Relaxed structures from a DFT study of randomly placed Al atoms on Cu sites in CuAl (C2/m); 3.0 per 100 lattice sites, or 6% of the Cu sites

They can include metastable forms, forms that only their symmetry keeps from distorting, and reference structures, such as a clean host or a free molecule. Many lattices were held, and may come from another functional. Learned potentials proposed many of the starting structures, and made any amorphous part.

A periodic cell (106 Al and 94 Cu atoms), relaxed in PBEsol with the lattice free:
200
Lattice="-1.8484 6.1351 11.3567 3.9161 12.1904 -5.634 -14.0523 2.0216 -5.6737" pbc="T T T"
Al -10.092 10.228 -8.778
Al -10.094 14.198 -8.714
Al -6.115 14.212 -8.436
Al -8.113 12.184 -8.245
Cu -11.871 6.077 -6.957
Al -10.23 8.07 -6.953
Cu -11.834 10.123 -6.982
Cu -4.205 10.151 -7.007
Cu -10.22 12.202 -7.015
Cu -5.843 12.213 -6.97
Cu -4.223 14.234 -6.981
Cu -10.231 16.255 -6.967
Al -3.545 8.118 -5.669
Cu -2.064 10.155 -5.667
Cu -8.037 12.228 -5.674
Al -3.532 12.199 -5.67
Al -9.514 14.234 -5.685
Al -12.628 3.97 -5.568
Al -12.634 8.211 -5.556
Al -8 8.176 -5.63
Al -9.54 10.295 -5.611
Al -6.48 10.263 -5.632
Al -6.598 14.243 -5.603
Cu -8.068 16.258 -5.619
Al -0.685 12.272 -5.492
Al -9.424 6.032 -5.373
Cu -11.896 1.99 -4.297
Cu -10.279 4.017 -4.313
Cu -11.942 6.095 -4.302
Cu -4.271 6.09 -4.33
Cu -10.215 8.144 -4.337
Cu -5.943 8.135 -4.283
Cu -11.894 10.193 -4.281
Cu -4.249 10.165 -4.331
Cu 0.055 10.157 -4.28
Cu -10.248 12.242 -4.311
Cu -5.872 12.235 -4.295
Cu 1.693 12.17 -4.319
Cu -11.905 14.241 -4.288
Cu -4.261 14.241 -4.335
Cu -10.268 16.276 -4.343
Al -7.965 12.214 -3.113
Al -8.013 4.072 -3.04
Al -2.024 6.123 -3.046
Al -2.023 10.179 -3.024
Al -2.011 14.242 -3.027
Al -8.002 16.295 -3.029
Al -13.974 6.098 -2.925
Al -7.974 8.114 -2.882
Al -4.019 4.046 -2.833
Al -4.041 8.138 -2.815
Al -10.004 10.133 -2.826
Al 1.921 10.169 -2.784
Al -4.013 12.209 -2.809
Al -10.006 14.288 -2.844
Al -10.039 18.299 -2.781
Al -10.093 6.111 -2.73
Al -6.053 2.035 -2.609
Al -12.059 4.028 -2.57
Al -6.059 6.063 -2.588
Al -0.075 8.149 -2.579
Al -12.05 8.161 -2.574
Al -6.048 10.196 -2.59
Al -12.086 12.217 -2.644
Al -6.041 14.258 -2.58
Al -12.048 16.274 -2.579
Al -0.064 12.218 -2.548
Cu -3.805 2.019 -1.299
Cu -9.79 4.078 -1.283
Cu -2.124 4.058 -1.342
Cu -8.152 6.103 -1.314
Cu -3.804 6.094 -1.309
Cu -2.164 8.161 -1.341
Cu -8.146 10.218 -1.321
Cu -3.798 10.169 -1.283
Cu -2.155 12.204 -1.318
Cu 2.195 12.209 -1.264
Cu -8.15 14.203 -1.336
Cu -3.783 14.24 -1.279
Cu -9.776 16.274 -1.26
Cu -2.152 16.271 -1.315
Cu -8.143 18.316 -1.308
Cu -9.807 8.15 -1.23
Al -9.752 12.207 -1.189
Al -1.551 1.941 -0.026
Cu -5.998 2.073 -0.002
Al -7.448 4.08 -0.013
Al -4.532 4.078 0.026
Al -0.024 4.066 -0.006
Al -13.441 6.101 0.008
Cu -5.982 6.105 0.014
Al -1.548 6.186 -0.006
Cu -12.007 8.113 0.017
Al -7.429 8.138 0.014
Al -4.523 8.134 0.047
Cu -0.007 8.171 0.02
Al -13.444 10.168 -0.025
Cu -5.972 10.156 0.011
Al -1.457 10.183 -0.002
Al 1.46 10.182 0.041
Cu -11.959 12.212 -0.046
Al -4.497 12.208 0.043
Cu -0.002 12.211 0.037
Al -1.45 14.24 -0.01
Cu -5.964 14.254 0.006
Cu -11.994 16.295 0.01
Al -7.428 16.272 -0.018
Al -4.518 16.271 0.036
Cu -5.972 18.277 0.04
Al -10.54 6.099 0.084
Al -7.299 12.208 0.055
Al 1.444 14.242 0.07
Al -10.586 14.323 0.113
Al -10.498 18.315 0.058
Al -10.6 10.104 0.154
Cu -2.161 4.074 1.31
Cu -8.183 6.107 1.316
Cu -14.194 8.15 1.313
Cu -2.204 8.165 1.343
Cu -8.172 10.187 1.284
Cu -2.197 12.209 1.317
Cu -8.161 14.239 1.265
Cu -2.189 16.275 1.325
Cu -3.833 2.075 1.378
Cu -9.823 4.074 1.362
Cu -3.836 6.106 1.366
Cu -9.818 8.119 1.39
Cu -3.837 10.178 1.371
Cu -9.836 12.214 1.369
Cu -3.839 14.248 1.378
Cu -9.818 16.298 1.398
Cu -8.185 18.279 1.369
Al -11.974 12.188 2.51
Al -5.926 6.107 2.615
Al -11.931 8.071 2.571
Al 0.048 8.138 2.623
Al -5.93 10.182 2.615
Al 0.05 12.221 2.631
Al -5.937 14.222 2.625
Al 0.072 16.268 2.566
Al -5.924 18.339 2.644
Al -1.949 2.049 2.839
Al -7.933 4.082 2.83
Al -1.958 6.103 2.847
Al -7.925 8.135 2.84
Al -14.044 10.194 2.831
Al -1.956 10.191 2.844
Al -1.958 14.219 2.831
Al -7.947 12.222 2.858
Al -7.921 16.272 2.863
Al -9.901 10.161 3.028
Al -9.933 14.26 2.959
Al -4.02 16.276 3.027
Al -3.976 4.086 3.065
Al -9.95 6.102 3.089
Al -3.985 8.151 3.076
Al -3.982 12.205 3.078
Cu -0.093 6.115 4.348
Cu -6.068 8.15 4.326
Cu -0.084 10.19 4.33
Cu -6.073 12.222 4.336
Cu -0.104 18.252 4.349
Cu -1.739 4.082 4.405
Cu -7.699 6.112 4.377
Cu -1.726 8.15 4.371
Cu -13.666 8.18 4.366
Al -12.059 10.2 4.414
Cu -7.707 10.16 4.372
Cu -1.73 12.231 4.396
Cu -7.733 14.257 4.41
Cu -0.105 14.302 4.351
Al -1.715 16.289 4.515
Al -5.373 6.117 5.635
Al 0.606 12.235 5.646
Cu -3.921 4.085 5.651
Al -2.48 6.118 5.698
Al -8.436 8.135 5.699
Cu -3.934 8.148 5.673
Cu -9.914 10.147 5.665
Al -5.397 10.181 5.663
Al -2.498 10.179 5.653
Al -8.349 12.142 5.722
Cu -3.956 12.193 5.689
Cu 2.067 18.31 5.707
Al -11.312 8.062 5.781
Al -2.546 14.182 5.825
Al 0.718 16.29 5.783
Cu -0.141 10.19 6.921
Cu -1.749 4.091 7.015
Cu -7.755 6.114 7.025
Cu -6.12 8.159 6.977
Cu -1.806 8.15 7.002
Cu -1.808 12.192 7.024
Cu -0.159 14.256 6.995
Cu -7.765 10.157 7.066
Al -3.875 8.13 8.291
Al -5.886 6.154 8.483
Al 0.003 12.208 8.508
Al -1.973 10.181 8.6
Al -1.918 6.105 8.739

A periodic cell (106 Al and 94 Cu atoms), relaxed in PBEsol with the lattice free:
200
Lattice="9.9113 -6.1268 -5.6599 -3.9162 -12.2349 5.6494 -10.1303 -2.0453 -11.3259" pbc="T T T"
Al -0.149 -8.181 -14.38
Al -2.162 -10.222 -14.175
Al -2.183 -14.229 -14.131
Al -2.095 -6.133 -14.092
Al -4.191 -8.243 -13.852
Cu -0.301 -10.21 -12.686
Cu -1.977 -12.239 -12.61
Cu -1.922 -8.147 -12.624
Cu -0.269 -6.132 -12.633
Cu -6.306 -4.082 -12.644
Al -5.683 -14.376 -11.352
Al 0.411 -12.252 -11.362
Cu -4.139 -16.317 -11.301
Al -2.605 -14.369 -11.292
Al -4.146 -12.253 -11.329
Cu 1.853 -10.214 -11.335
Al -5.668 -10.129 -11.346
Al -2.625 -10.126 -11.332
Cu -4.145 -8.154 -11.298
Al 0.414 -8.173 -11.341
Al 3.3 -8.175 -11.302
Al -5.589 -6.117 -11.318
Al -2.693 -6.116 -11.279
Cu 1.854 -6.147 -11.31
Al -8.679 -4.078 -11.278
Cu -4.14 -4.082 -11.29
Cu -10.127 -2.058 -11.318
Cu -0.332 -10.211 -10.059
Cu -6.38 -16.385 -9.994
Cu -1.982 -16.355 -9.96
Cu -0.341 -14.284 -10.015
Cu -2.034 -12.255 -9.987
Cu -6.292 -12.248 -10.021
Cu -7.971 -10.209 -9.97
Cu -6.339 -8.149 -9.986
Cu -1.986 -8.137 -9.971
Cu -7.981 -6.121 -9.96
Cu -0.343 -6.133 -10.003
Cu -6.344 -4.081 -10.02
Cu -7.974 -14.27 -9.948
Al 1.913 -14.273 -8.759
Al -4.071 -16.336 -8.708
Al -10.012 -10.208 -8.658
Al 1.9 -10.21 -8.736
Al -4.078 -8.128 -8.711
Al 1.907 -6.173 -8.72
Al -10.073 -6.113 -8.719
Al -4.082 -4.088 -8.718
Al -4.049 -12.267 -8.579
Al -0.079 -16.344 -8.529
Al -6.081 -14.28 -8.498
Al -0.138 -12.235 -8.511
Al -6.088 -10.213 -8.489
Al -0.12 -8.175 -8.49
Al 5.903 -6.25 -8.54
Al -6.112 -6.108 -8.483
Al -0.096 -4.088 -8.487
Al -6.106 -2.05 -8.492
Al -2.166 -10.185 -8.417
Al -2.115 -18.371 -8.264
Al -2.126 -14.324 -8.271
Al -8.108 -12.257 -8.265
Al 3.86 -8.204 -8.279
Al -8.122 -8.144 -8.263
Al -2.128 -6.106 -8.261
Al -8.117 -4.085 -8.265
Al -8.117 -16.247 -8.189
Cu 1.755 -12.202 -7.061
Cu 0.147 -18.372 -6.972
Cu -5.852 -16.319 -6.951
Cu 1.782 -16.329 -7.033
Cu -11.844 -14.291 -6.956
Cu -4.223 -14.316 -7.015
Cu 0.134 -14.307 -7.014
Cu -10.207 -12.239 -7.017
Cu -11.86 -10.219 -6.999
Cu -4.185 -10.198 -7.003
Cu 0.077 -10.204 -6.983
Cu -10.213 -8.161 -7.018
Cu -5.867 -8.166 -6.982
Cu 1.768 -8.169 -7.027
Cu 6.13 -8.19 -6.968
Cu -4.227 -6.099 -7.027
Cu 0.135 -6.106 -6.982
Cu 7.743 -6.076 -7.023
Cu -5.861 -4.085 -6.961
Cu 1.747 -4.085 -6.963
Cu -4.229 -2.08 -7.035
Cu -5.882 -12.239 -6.94
Al -0.72 -16.334 -5.751
Al 2.489 -14.202 -5.833
Al -3.531 -16.333 -5.671
Al -9.502 -14.278 -5.69
Cu -2.072 -14.283 -5.664
Al -3.598 -12.324 -5.659
Al -0.537 -12.33 -5.652
Cu -8.058 -12.241 -5.665
Cu 3.923 -12.208 -5.678
Al -9.512 -10.201 -5.689
Al -2.065 -10.207 -5.678
Al 2.452 -10.202 -5.704
Al 5.381 -10.212 -5.661
Cu -8.058 -8.162 -5.676
Cu 3.894 -8.214 -5.665
Al 8.461 -8.15 -5.702
Al -3.59 -8.08 -5.7
Al 5.298 -6.261 -5.658
Cu -2.061 -6.119 -5.667
Al 2.455 -6.133 -5.678
Al -3.508 -4.091 -5.696
Cu -2.047 -2.076 -5.665
Al -6.611 -14.283 -5.627
Al -12.563 -12.247 -5.628
Al -6.613 -10.197 -5.635
Al -0.535 -8.085 -5.642
Al -6.606 -6.124 -5.642
Al -0.61 -4.085 -5.63
Cu 3.964 -4.089 -5.642
Al 1.735 -16.337 -4.446
Cu -10.253 -12.246 -4.369
Cu 1.724 -12.221 -4.382
Cu -4.222 -10.2 -4.371
Cu 7.731 -10.211 -4.415
Cu 1.725 -8.167 -4.353
Cu -4.275 -6.101 -4.356
Cu 7.67 -6.097 -4.356
Cu 1.736 -4.079 -4.351
Cu -4.278 -2.054 -4.415
Cu 0.096 -18.329 -4.332
Cu -5.9 -16.323 -4.31
Cu 0.095 -14.353 -4.317
Cu -11.892 -14.282 -4.314
Cu -4.273 -14.305 -4.341
Cu 6.09 -12.287 -4.322
Cu -5.902 -12.235 -4.309
Cu 0.044 -10.206 -4.323
Cu -5.9 -8.162 -4.323
Cu 6.073 -8.175 -4.304
Cu 0.092 -6.096 -4.3
Cu -5.913 -4.081 -4.32
Al 4.107 -16.347 -3.1
Al -2.02 -14.258 -3.063
Al -8.001 -12.26 -3.086
Al 3.99 -12.203 -3.075
Al 3.968 -8.152 -3.06
Al -2.014 -6.099 -3.087
Al -2.004 -2.089 -3.081
Al -1.993 -10.204 -2.955
Al 1.992 -14.182 -2.893
Al -4.01 -8.161 -2.86
Al 3.912 -4.074 -2.949
Al -4.043 -12.232 -2.821
Al 1.951 -10.185 -2.835
Al 1.95 -6.114 -2.815
Al -4.036 -4.079 -2.848
Al 1.964 -2.04 -2.818
Al 5.92 -10.183 -2.737
Al -0.185 -16.335 -2.646
Al -6.05 -14.29 -2.608
Al -0.064 -12.238 -2.621
Al -6.043 -10.187 -2.64
Al -0.06 -8.138 -2.622
Al -6.049 -6.118 -2.615
Al -0.048 -4.072 -2.598
Al 5.91 -14.241 -2.537
Al 2.172 -16.332 -1.36
Cu 3.798 -14.36 -1.352
Cu -2.151 -12.268 -1.368
Cu 3.878 -10.203 -1.361
Cu -2.14 -8.153 -1.36
Cu -2.152 -4.046 -1.385
Cu -3.783 -14.281 -1.308
Cu 2.201 -12.206 -1.332
Cu -3.806 -10.193 -1.292
Cu 2.188 -8.161 -1.312
Cu -3.777 -6.118 -1.314
Cu 3.823 -6.096 -1.336
Cu 2.177 -4.074 -1.247
Al -7.369 -12.323 -0.183
Al -1.376 -6.036 -0.167
Al -1.399 -10.262 -0.112
Al -4.643 -8.147 -0.067
Al 4.685 -16.328 0.008
Al -1.45 -14.278 -0.02
Al 1.406 -14.158 0
Al -4.522 -12.244 0.032
Cu 0.004 -12.22 -0.002
Cu -6.003 -10.21 -0.017
Al 1.467 -10.191 0.032
Cu -0.01 -8.152 0.023
Al 1.462 -6.117 0.05
Cu 0.013 -4.045 0.003
Al -2.195 -8.14 1.211
Al 2.134 -16.328 1.339
Cu -3.822 -14.274 1.346
Cu -2.196 -12.228 1.289
Cu -3.774 -10.144 1.295
Al 0.052 -12.229 2.604
Al -1.979 -10.239 2.869
Al -3.963 -12.298 3.058

A periodic cell (106 Al and 94 Cu atoms), relaxed in PBEsol with the lattice free:
200
Lattice="8.0787 8.1878 5.647 7.8604 0.0051 -11.2956 -8.0541 12.2522 -5.6393" pbc="T T T"
Al -0.146 12.295 -14.355
Al 1.792 10.212 -14.031
Al 1.818 14.332 -13.906
Cu 5.707 4.094 -12.652
Cu 4.08 6.143 -12.639
Cu 5.719 8.218 -12.647
Cu -0.208 10.171 -12.636
Cu 5.721 12.221 -12.644
Cu -1.991 12.261 -12.604
Cu 4.085 14.281 -12.629
Cu 5.72 16.344 -12.636
Al 4.138 10.214 -12.522
Al 0.351 12.257 -11.427
Al 3.279 16.267 -11.425
Al 6.53 18.392 -11.405
Al 6.403 2.052 -11.346
Al 6.407 6.139 -11.333
Al 0.314 8.064 -11.298
Cu 1.81 14.307 -11.263
Al 6.419 14.305 -11.324
Al 3.349 8.034 -11.204
Al 1.851 10.169 -11.227
Al 6.562 10.222 -11.23
Al 3.333 12.383 -11.191
Cu 5.66 4.086 -9.995
Cu 5.665 8.192 -9.995
Cu -0.289 10.221 -9.96
Cu 5.657 12.259 -9.998
Al -0.357 14.334 -10.037
Cu 5.65 16.383 -9.999
Al 4.045 18.348 -10.037
Cu 4.021 6.109 -9.894
Cu 3.969 10.221 -9.935
Cu -1.996 12.307 -9.932
Cu 4.01 14.369 -9.929
Al 7.92 4.105 -8.732
Al 1.918 6.131 -8.676
Al 7.932 8.181 -8.707
Al 7.928 12.274 -8.711
Al 7.949 16.308 -8.707
Al 1.965 14.302 -8.611
Al 5.889 2.052 -8.511
Al 5.918 6.147 -8.483
Al 1.963 10.212 -8.51
Al 5.889 10.223 -8.452
Al -4.04 12.256 -8.538
Al 5.904 14.303 -8.483
Al -0.079 8.181 -8.447
Al 9.857 10.225 -8.396
Al -0.101 12.216 -8.422
Al 6.004 18.396 -8.448
Al 9.882 6.139 -8.279
Al 9.895 14.297 -8.259
Al 3.878 4.108 -8.23
Al 3.884 8.146 -8.217
Al -2.126 10.177 -8.245
Al 3.889 12.281 -8.218
Al 3.902 16.31 -8.177
Al -2.161 14.329 -8.144
Cu 7.765 2.074 -7.024
Cu 1.778 4.123 -6.976
Cu 6.147 4.124 -6.97
Cu 12.147 6.125 -6.995
Cu 7.79 6.16 -7.033
Cu 1.79 8.175 -6.953
Cu 6.143 8.194 -6.954
Cu 13.781 8.195 -7.011
Cu -4.212 10.211 -6.972
Cu 7.823 10.231 -7.001
Cu 12.097 10.262 -6.985
Cu 1.791 12.272 -6.954
Cu 6.133 12.26 -6.961
Cu 7.79 14.303 -7.041
Cu 1.789 16.318 -6.971
Cu 6.157 16.331 -6.962
Cu 0.143 6.132 -6.931
Cu 0.126 10.213 -6.897
Cu -5.875 12.259 -6.908
Cu 0.129 14.301 -6.926
Al 8.511 4.184 -5.775
Al 11.425 8.197 -5.781
Al 5.321 2.142 -5.727
Al 2.49 6.149 -5.653
Al 8.41 8.12 -5.661
Al -3.501 8.162 -5.704
Cu -2.049 10.214 -5.67
Al 9.919 10.278 -5.652
Al -3.499 12.26 -5.662
Al 8.372 12.351 -5.664
Al 2.402 2.127 -5.635
Cu 3.929 4.136 -5.626
Cu -2.058 6.128 -5.636
Al 5.406 6.148 -5.616
Cu 9.969 6.162 -5.638
Al -0.608 8.167 -5.596
Cu 3.957 8.18 -5.632
Al 2.51 10.222 -5.632
Al 5.405 10.225 -5.607
Al -0.606 12.262 -5.572
Cu 3.956 12.268 -5.626
Al 11.484 12.357 -5.64
Cu -2.057 14.302 -5.599
Al 2.507 14.303 -5.631
Al 5.412 14.302 -5.611
Cu 9.928 14.284 -5.643
Al -0.603 16.348 -5.559
Cu 3.96 16.344 -5.613
Al 2.417 18.304 -5.637
Al 5.501 18.317 -5.608
Al 3.946 20.411 -5.598
Cu 13.723 8.153 -4.384
Cu -4.23 10.209 -4.374
Cu 1.728 4.117 -4.315
Cu 6.098 4.077 -4.285
Cu 0.098 6.136 -4.297
Cu 7.743 6.119 -4.326
Cu 1.749 8.178 -4.337
Cu 6.104 8.182 -4.29
Cu 0.132 10.214 -4.316
Cu 7.781 10.222 -4.335
Cu 12.042 10.234 -4.324
Cu -5.91 12.254 -4.307
Cu 1.752 12.265 -4.336
Cu 6.099 12.26 -4.284
Cu -4.263 14.304 -4.346
Cu 0.108 14.302 -4.287
Cu 7.728 14.309 -4.281
Cu 1.744 16.326 -4.303
Cu 6.103 16.333 -4.259
Cu 0.113 18.401 -4.278
Al -1.988 6.113 -3.057
Al -1.95 10.218 -3.135
Al 3.989 4.114 -3.035
Al 9.956 6.126 -2.967
Al 4 8.186 -3.049
Al 4.008 12.265 -3.039
Al -1.974 14.304 -3.036
Al 4.004 16.338 -3.031
Al -4.009 8.14 -2.868
Al 10.013 10.267 -2.909
Al -3.985 16.338 -2.871
Al 1.969 2.044 -2.811
Al 7.931 4.14 -2.751
Al 1.972 6.143 -2.813
Al 7.978 8.197 -2.804
Al 1.988 10.222 -2.818
Al -4.022 12.281 -2.849
Al 7.97 12.26 -2.798
Al 1.983 14.3 -2.803
Al 1.999 18.402 -2.814
Al 11.918 8.238 -2.697
Al -0.055 4.084 -2.587
Al 5.939 6.169 -2.592
Al -0.039 8.169 -2.6
Al 5.955 10.223 -2.596
Al -0.031 12.263 -2.593
Al 5.948 14.307 -2.565
Al -0.039 16.356 -2.575
Cu 3.816 2.057 -1.299
Cu 2.201 4.094 -1.298
Cu 3.854 6.135 -1.34
Cu 8.187 6.158 -1.261
Cu 2.22 8.175 -1.304
Cu 9.889 8.181 -1.314
Cu 3.867 10.226 -1.349
Cu 8.192 10.227 -1.259
Cu 2.224 12.266 -1.299
Cu 3.86 14.305 -1.331
Cu 2.226 16.351 -1.298
Al 4.566 8.182 -0.056
Cu -0.007 0.013 -0.006
Al 1.439 2.056 0.033
Cu -0.007 4.091 -0.009
Al 4.559 4.097 -0.042
Al 1.455 6.128 0.015
Cu 6.011 6.142 0.003
Cu 0.018 8.157 -0.013
Al 1.497 10.221 -0.01
Cu 6.019 10.229 0.002
Cu 0.02 12.279 -0.012
Al 4.578 12.27 -0.042
Al 1.47 14.308 0.022
Cu 0.021 16.335 0.005
Al 1.485 18.393 0.004
Al 7.452 8.189 0.061
Al 7.467 12.277 0.053
Cu 2.156 4.094 1.329
Cu 3.804 6.139 1.281
Cu 2.164 8.172 1.319
Cu 9.848 8.191 1.316
Cu 3.829 10.229 1.255
Cu 2.166 12.272 1.323
Cu 3.814 14.304 1.285
Cu 2.176 16.351 1.327
Cu 8.167 10.229 1.363
Al 6.071 6.141 2.574
Al 6.072 10.236 2.593
Al 4.067 8.196 2.765
Al 4.045 12.266 2.802
Al 8.023 8.19 3.05
